Relaxed structures: I4/mcm CuAl2(110) on F-43m BAs(110)

4 cells of CuAl2(110) on 5 of BAs(110), with [001] along [001]; the film is strained by −0.2% and −0.2% in the plane and +0.3% along its normal. The learned potential PET-MAD placed the film on the substrate, for up to three pairs of terminations. DFT then relaxed up to 6 Å on each side of the interface, with the rest of the substrate held and the rest of the film rigid, and the same atoms of each slab alone.

The interface (48 Al, 70 As, 70 B and 24 Cu atoms), relaxed in r2SCAN+rVV10:
212
Lattice="0 4.7805 0 -16.9015 0 0 0 0 50.4" pbc="T T F"
As -13.525 1.116 7.661
As -10.144 1.116 7.661
As -6.764 1.116 7.661
As -3.384 1.116 7.661
As -0.004 1.116 7.661
B -15.214 2.119 8.188
B -11.834 2.119 8.188
B -8.454 2.119 8.188
B -5.073 2.119 8.188
B -1.693 2.119 8.188
As -15.211 3.611 9.503
As -11.831 3.611 9.503
As -8.451 3.611 9.503
As -5.071 3.611 9.503
As -1.69 3.611 9.503
B -13.522 4.776 9.487
B -10.142 4.776 9.487
B -6.762 4.776 9.487
B -3.381 4.776 9.487
B -0.001 4.776 9.487
As -16.899 1.188 11.189
As -13.519 1.188 11.189
As -10.138 1.188 11.189
As -6.758 1.188 11.189
As -3.378 1.188 11.189
B -15.209 2.383 11.206
B -11.828 2.383 11.206
B -8.448 2.383 11.206
B -5.068 2.383 11.206
B -1.688 2.383 11.206
B -13.521 0 12.881
B -10.141 0 12.881
B -6.761 0 12.881
B -3.38 0 12.881
B 0 0 12.881
As -15.211 3.585 12.881
As -11.831 3.585 12.881
As -8.451 3.585 12.881
As -5.07 3.585 12.881
As -1.69 3.585 12.881
As -13.521 1.195 14.571
As -10.141 1.195 14.571
As -6.761 1.195 14.571
As -3.38 1.195 14.571
As 0 1.195 14.571
B -15.211 2.39 14.571
B -11.831 2.39 14.571
B -8.451 2.39 14.571
B -5.07 2.39 14.571
B -1.69 2.39 14.571
B -13.521 0 16.261
B -10.141 0 16.261
B -6.761 0 16.261
B -3.38 0 16.261
B 0 0 16.261
As -15.211 3.585 16.261
As -11.831 3.585 16.261
As -8.451 3.585 16.261
As -5.07 3.585 16.261
As -1.69 3.585 16.261
As -13.521 1.195 17.951
As -10.141 1.195 17.951
As -6.761 1.195 17.951
As -3.38 1.195 17.951
As 0 1.195 17.951
B -15.211 2.39 17.951
B -11.831 2.39 17.951
B -8.451 2.39 17.951
B -5.07 2.39 17.951
B -1.69 2.39 17.951
B -13.521 0 19.642
B -10.141 0 19.642
B -6.761 0 19.642
B -3.38 0 19.642
B 0 0 19.642
As -15.211 3.585 19.642
As -11.831 3.585 19.642
As -8.451 3.585 19.642
As -5.07 3.585 19.642
As -1.69 3.585 19.642
As -13.521 1.195 21.332
As -10.141 1.195 21.332
As -6.761 1.195 21.332
As -3.38 1.195 21.332
As 0 1.195 21.332
B -15.211 2.39 21.332
B -11.831 2.39 21.332
B -8.451 2.39 21.332
B -5.07 2.39 21.332
B -1.69 2.39 21.332
B -13.521 0 23.022
B -10.141 0 23.022
B -6.761 0 23.022
B -3.38 0 23.022
B 0 0 23.022
As -15.211 3.585 23.022
As -11.831 3.585 23.022
As -8.451 3.585 23.022
As -5.07 3.585 23.022
As -1.69 3.585 23.022
As -13.521 1.195 24.712
As -10.141 1.195 24.712
As -6.761 1.195 24.712
As -3.38 1.195 24.712
As 0 1.195 24.712
B -15.211 2.39 24.712
B -11.831 2.39 24.712
B -8.451 2.39 24.712
B -5.07 2.39 24.712
B -1.69 2.39 24.712
B -6.755 0.002 26.401
B -3.392 0.019 26.426
B -0.014 0.002 26.401
As -15.229 3.59 26.383
As -11.815 3.578 26.383
As -8.447 3.587 26.39
As -5.07 3.591 26.427
As -1.704 3.592 26.423
B -13.525 4.754 26.351
B -10.128 4.769 26.401
As -13.536 1.203 27.981
B -11.811 2.315 28.022
B -15.229 2.371 28.042
As -10.107 1.158 28.116
As -6.776 1.212 28.087
As -3.387 1.216 28.144
As -0.018 1.196 28.098
B -8.452 2.394 28.057
B -1.696 2.384 28.114
B -5.092 2.416 28.155
B -13.518 4.734 29.545
As -11.842 3.564 29.642
As -15.222 3.617 29.693
B -3.347 0.018 29.813
B -6.861 0.098 29.814
As -8.416 3.511 29.8
As -5.117 3.723 29.838
B -10.126 4.709 29.829
B -0.005 4.776 29.751
As -1.676 3.545 29.853
Al -13.114 1.093 31.219
Al -7.663 1.509 31.312
Al -0.107 0.645 31.803
Al -2.918 0.754 31.755
Al -10.436 0.713 31.918
Al -15.067 2.769 32.016
Al -12.412 3.335 32.025
Al -5.104 2.918 32.18
Al -1.447 2.976 32.66
Al -5.54 0.587 33.336
Al -9.72 3.009 33.251
Al -14.102 0.418 33.493
Cu -7.578 1.849 33.781
Cu -16.26 4.05 33.824
Cu -7.639 4.22 33.808
Cu -3.458 4.151 33.811
Cu -16.226 1.691 33.912
Cu -11.85 1.784 33.857
Cu -3.48 1.82 33.87
Cu -11.764 4.212 34.083
Al -1.415 0.536 34.603
Al -9.664 0.643 34.735
Al -14.041 2.847 34.761
Al -5.562 3.013 34.822
Al -15.389 0.498 36.013
Al -6.914 0.585 35.99
Al -4.194 0.558 36
Al -0.016 2.905 36.019
Al -8.359 2.97 35.974
Al -2.695 2.956 35.993
Al -12.687 0.565 36.059
Al -11.064 2.918 36.066
Al -9.783 0.533 37.349
Al -1.332 0.533 37.349
Al -14.008 2.924 37.349
Al -5.557 2.924 37.349
Cu -16.122 1.729 38.127
Cu -11.896 1.73 38.127
Cu -7.671 1.729 38.127
Cu -3.445 1.73 38.127
Cu -16.122 4.12 38.127
Cu -11.896 4.12 38.127
Cu -7.671 4.12 38.127
Cu -3.446 4.12 38.127
Al -14.007 0.534 38.882
Al -5.556 0.534 38.882
Al -9.781 2.925 38.882
Al -1.33 2.925 38.882
Al -16.869 0.53 40.217
Al -11.149 0.529 40.218
Al -8.418 0.53 40.217
Al -2.698 0.529 40.218
Al -15.374 2.919 40.218
Al -12.643 2.92 40.217
Al -6.924 2.919 40.218
Al -4.193 2.92 40.217
Al -14.007 0.527 41.607
Al -5.556 0.527 41.607
Al -9.782 2.917 41.607
Al -1.331 2.917 41.607
Cu -16.119 1.723 42.325
Cu -11.895 1.722 42.323
Cu -7.668 1.723 42.325
Cu -3.445 1.722 42.323
Cu -16.121 4.112 42.323
Cu -11.894 4.113 42.325
Cu -7.67 4.112 42.323
Cu -3.443 4.113 42.325
Al -9.78 0.528 42.767
Al -1.33 0.528 42.767
Al -14.006 2.919 42.767
Al -5.555 2.919 42.767

The strained slab of I4/mcm CuAl2(110) alone (48 Al and 24 Cu atoms), relaxed in r2SCAN+rVV10:
72
Lattice="0 4.7805 0 -16.9015 0 0 0 0 24" pbc="T T F"
Al -16.89 0.55 6.51
Al -11.184 0.554 6.513
Al -8.439 0.55 6.51
Al -2.733 0.554 6.513
Al -15.409 2.944 6.513
Al -12.664 2.941 6.51
Al -6.958 2.944 6.513
Al -4.213 2.941 6.51
Al -14.034 0.556 7.754
Al -5.584 0.556 7.754
Al -9.809 2.946 7.754
Al -1.358 2.946 7.754
Cu -16.151 1.75 8.651
Cu -7.7 1.75 8.651
Cu -11.923 1.75 8.652
Cu -3.472 1.75 8.652
Cu -16.148 4.141 8.652
Cu -11.926 4.14 8.651
Cu -7.697 4.141 8.652
Cu -3.475 4.14 8.651
Al -9.811 0.553 9.357
Al -1.361 0.553 9.357
Al -14.037 2.943 9.357
Al -5.586 2.943 9.357
Al -15.377 0.555 10.749
Al -6.926 0.555 10.749
Al -11.152 2.946 10.749
Al -2.701 2.946 10.749
Al -12.691 0.556 10.751
Al -4.241 0.556 10.751
Al -8.466 2.946 10.751
Al -0.015 2.946 10.751
Al -9.809 0.556 12.073
Al -1.358 0.556 12.073
Al -14.034 2.946 12.073
Al -5.583 2.946 12.073
Cu -16.148 1.752 12.85
Cu -11.922 1.752 12.85
Cu -7.697 1.752 12.85
Cu -3.471 1.752 12.85
Cu -16.148 4.142 12.85
Cu -11.922 4.142 12.85
Cu -7.697 4.142 12.85
Cu -3.472 4.142 12.85
Al -14.033 0.557 13.605
Al -5.582 0.557 13.605
Al -9.807 2.947 13.605
Al -1.357 2.947 13.605
Al -16.895 0.552 14.941
Al -11.175 0.552 14.942
Al -8.444 0.552 14.941
Al -2.724 0.552 14.942
Al -15.4 2.942 14.942
Al -12.669 2.942 14.941
Al -6.95 2.942 14.942
Al -4.219 2.942 14.941
Al -14.033 0.55 16.33
Al -5.582 0.55 16.33
Al -9.808 2.94 16.33
Al -1.357 2.94 16.33
Cu -16.145 1.746 17.049
Cu -11.921 1.745 17.046
Cu -7.694 1.746 17.049
Cu -3.47 1.745 17.046
Cu -16.147 4.135 17.046
Cu -11.92 4.136 17.049
Cu -7.696 4.135 17.046
Cu -3.469 4.136 17.049
Al -9.806 0.551 17.49
Al -1.356 0.551 17.49
Al -14.032 2.941 17.49
Al -5.581 2.941 17.49

The interface (48 Al, 70 As, 70 B and 24 Cu atoms), relaxed in r2SCAN+rVV10:
212
Lattice="0 4.7805 0 -16.9015 0 0 0 0 48" pbc="T T F"
As -13.525 1.116 6.522
As -10.144 1.116 6.522
As -6.764 1.116 6.522
As -3.384 1.116 6.522
As -0.004 1.116 6.522
B -15.214 2.119 7.049
B -11.834 2.119 7.049
B -8.454 2.119 7.049
B -5.073 2.119 7.049
B -1.693 2.119 7.049
B -13.522 4.776 8.348
B -10.142 4.776 8.348
B -6.762 4.776 8.348
B -3.381 4.776 8.348
B -0.001 4.776 8.348
As -15.211 3.611 8.363
As -11.831 3.611 8.363
As -8.451 3.611 8.363
As -5.071 3.611 8.363
As -1.69 3.611 8.363
As -16.899 1.188 10.049
As -13.519 1.188 10.049
As -10.138 1.188 10.049
As -6.758 1.188 10.049
As -3.378 1.188 10.049
B -15.209 2.383 10.066
B -11.828 2.383 10.066
B -8.448 2.383 10.066
B -5.068 2.383 10.066
B -1.688 2.383 10.066
B -13.521 0 11.742
B -10.141 0 11.742
B -6.761 0 11.742
B -3.38 0 11.742
B 0 0 11.742
As -15.211 3.585 11.742
As -11.831 3.585 11.742
As -8.451 3.585 11.742
As -5.07 3.585 11.742
As -1.69 3.585 11.742
As -13.521 1.195 13.432
As -10.141 1.195 13.432
As -6.761 1.195 13.432
As -3.38 1.195 13.432
As 0 1.195 13.432
B -15.211 2.39 13.432
B -11.831 2.39 13.432
B -8.451 2.39 13.432
B -5.07 2.39 13.432
B -1.69 2.39 13.432
B -13.521 0 15.122
B -10.141 0 15.122
B -6.761 0 15.122
B -3.38 0 15.122
B 0 0 15.122
As -15.211 3.585 15.122
As -11.831 3.585 15.122
As -8.451 3.585 15.122
As -5.07 3.585 15.122
As -1.69 3.585 15.122
As -13.521 1.195 16.812
As -10.141 1.195 16.812
As -6.761 1.195 16.812
As -3.38 1.195 16.812
As 0 1.195 16.812
B -15.211 2.39 16.812
B -11.831 2.39 16.812
B -8.451 2.39 16.812
B -5.07 2.39 16.812
B -1.69 2.39 16.812
B -13.521 0 18.502
B -10.141 0 18.502
B -6.761 0 18.502
B -3.38 0 18.502
B 0 0 18.502
As -15.211 3.585 18.502
As -11.831 3.585 18.502
As -8.451 3.585 18.502
As -5.07 3.585 18.502
As -1.69 3.585 18.502
As -13.521 1.195 20.192
As -10.141 1.195 20.192
As -6.761 1.195 20.192
As -3.38 1.195 20.192
As 0 1.195 20.192
B -15.211 2.39 20.192
B -11.831 2.39 20.192
B -8.451 2.39 20.192
B -5.07 2.39 20.192
B -1.69 2.39 20.192
B -13.521 0 21.883
B -10.141 0 21.883
B -6.761 0 21.883
B -3.38 0 21.883
B 0 0 21.883
As -15.211 3.585 21.883
As -11.831 3.585 21.883
As -8.451 3.585 21.883
As -5.07 3.585 21.883
As -1.69 3.585 21.883
As -13.521 1.195 23.573
As -10.141 1.195 23.573
As -6.761 1.195 23.573
As -3.38 1.195 23.573
As 0 1.195 23.573
B -15.211 2.39 23.573
B -11.831 2.39 23.573
B -8.451 2.39 23.573
B -5.07 2.39 23.573
B -1.69 2.39 23.573
As -15.211 3.572 25.249
As -11.834 3.592 25.238
As -1.686 3.592 25.237
B -10.142 4.773 25.249
B -3.379 4.773 25.249
B -6.76 0.016 25.279
As -8.449 3.596 25.267
As -5.071 3.596 25.267
B -13.52 4.772 25.278
B -0.001 4.772 25.278
As -10.157 1.208 26.924
As -3.363 1.208 26.924
B -15.211 2.306 26.885
B -11.827 2.395 26.89
B -8.476 2.386 26.942
B -5.044 2.386 26.942
B -1.694 2.395 26.889
As -13.492 1.18 26.998
As -6.76 1.239 26.993
As -0.029 1.18 26.998
As -15.212 3.588 28.426
B -6.76 4.71 28.525
As -11.798 3.568 28.587
As -8.523 3.628 28.632
As -4.997 3.628 28.632
As -1.723 3.568 28.586
B -10.18 0.095 28.652
B -3.34 0.095 28.653
B -13.506 4.737 28.718
B -0.015 4.738 28.718
Al -10.989 1.636 30.181
Al -2.525 1.637 30.181
Al -6.757 4.096 30.624
Al -15.208 4.136 30.7
Cu -13.141 0.545 30.835
Cu -0.374 0.545 30.835
Cu -8.986 0.47 30.929
Cu -4.527 0.47 30.927
Cu -8.855 2.839 30.93
Cu -4.66 2.839 30.929
Cu -13.018 2.907 30.981
Cu -0.495 2.907 30.982
Al -15.208 1.742 31.816
Al -6.757 1.687 31.772
Al -10.991 4.054 31.829
Al -2.523 4.054 31.829
Al -12.339 1.673 33.02
Al -9.638 1.701 33.033
Al -3.876 1.701 33.033
Al -1.176 1.673 33.02
Al -16.579 4.125 33.064
Al -13.836 4.124 33.064
Al -8.124 4.083 33.051
Al -5.39 4.083 33.05
Al -6.757 1.728 34.422
Al -15.208 1.7 34.458
Al -10.98 4.093 34.467
Al -2.534 4.093 34.467
Cu -8.857 0.517 35.136
Cu -4.658 0.517 35.137
Cu -13.099 2.901 35.14
Cu -0.415 2.901 35.141
Cu -13.082 0.514 35.173
Cu -0.432 0.514 35.173
Cu -8.874 2.904 35.162
Cu -4.64 2.904 35.161
Al -10.982 1.708 35.93
Al -2.532 1.708 35.93
Al -15.208 4.099 35.93
Al -6.757 4.099 35.93
Al -16.55 1.706 37.254
Al -13.865 1.706 37.253
Al -8.1 1.706 37.254
Al -5.414 1.706 37.253
Al -12.325 4.096 37.254
Al -9.64 4.096 37.253
Al -3.874 4.096 37.254
Al -1.189 4.096 37.253
Al -10.986 1.703 38.647
Al -2.535 1.703 38.647
Al -15.211 4.094 38.647
Al -6.76 4.094 38.647
Cu -13.099 0.51 39.354
Cu -8.871 0.511 39.353
Cu -4.649 0.51 39.354
Cu -0.42 0.511 39.353
Cu -13.097 2.901 39.353
Cu -8.874 2.901 39.354
Cu -4.646 2.901 39.353
Cu -0.423 2.901 39.354
Al -15.21 1.706 40.249
Al -6.759 1.706 40.249
Al -10.985 4.097 40.249
Al -2.534 4.097 40.249
Al -12.358 1.706 41.492
Al -9.613 1.702 41.496
Al -3.908 1.706 41.492
Al -1.163 1.702 41.496
Al -16.584 4.096 41.492
Al -13.839 4.092 41.496
Al -8.133 4.096 41.492
Al -5.388 4.092 41.496

The strained slab of I4/mcm CuAl2(110) alone (48 Al and 24 Cu atoms), relaxed in r2SCAN+rVV10:
72
Lattice="0 4.7805 0 -16.9015 0 0 0 0 24" pbc="T T F"
Al -10.98 1.706 6.443
Al -2.53 1.706 6.443
Al -15.206 4.095 6.443
Al -6.755 4.096 6.443
Cu -13.093 0.51 6.935
Cu -8.868 0.51 6.934
Cu -4.642 0.51 6.935
Cu -0.417 0.51 6.935
Cu -13.093 2.9 6.936
Cu -8.867 2.901 6.936
Cu -4.643 2.9 6.936
Cu -0.417 2.9 6.936
Al -15.206 1.705 7.662
Al -6.755 1.705 7.662
Al -10.98 4.096 7.663
Al -2.53 4.096 7.662
Al -12.344 1.706 9.047
Al -9.617 1.708 9.046
Al -3.894 1.707 9.047
Al -1.166 1.707 9.046
Al -16.57 4.097 9.047
Al -13.842 4.097 9.046
Al -8.119 4.098 9.047
Al -5.392 4.098 9.046
Al -15.208 1.708 10.391
Al -6.757 1.709 10.391
Al -10.982 4.099 10.391
Al -2.532 4.099 10.391
Cu -13.095 0.513 11.153
Cu -8.87 0.514 11.153
Cu -4.644 0.513 11.154
Cu -0.419 0.513 11.153
Cu -13.095 2.904 11.154
Cu -8.869 2.904 11.154
Cu -4.645 2.904 11.153
Cu -0.419 2.904 11.154
Al -10.983 1.71 11.923
Al -2.532 1.71 11.923
Al -15.208 4.1 11.923
Al -6.757 4.1 11.923
Al -16.55 1.708 13.247
Al -13.865 1.708 13.246
Al -8.1 1.708 13.247
Al -5.415 1.708 13.246
Al -12.325 4.098 13.247
Al -9.64 4.098 13.246
Al -3.874 4.098 13.247
Al -1.189 4.098 13.246
Al -10.986 1.705 14.64
Al -2.535 1.705 14.64
Al -15.211 4.095 14.64
Al -6.761 4.095 14.64
Cu -13.1 0.512 15.347
Cu -8.871 0.513 15.346
Cu -4.649 0.512 15.347
Cu -0.421 0.513 15.346
Cu -13.097 2.903 15.346
Cu -8.874 2.902 15.347
Cu -4.646 2.903 15.346
Cu -0.424 2.902 15.347
Al -15.21 1.708 16.242
Al -6.759 1.708 16.242
Al -10.985 4.098 16.242
Al -2.534 4.098 16.242
Al -12.358 1.707 17.485
Al -9.614 1.703 17.489
Al -3.908 1.707 17.485
Al -1.163 1.703 17.489
Al -16.584 4.097 17.485
Al -13.839 4.093 17.489
Al -8.133 4.097 17.485
Al -5.388 4.093 17.489
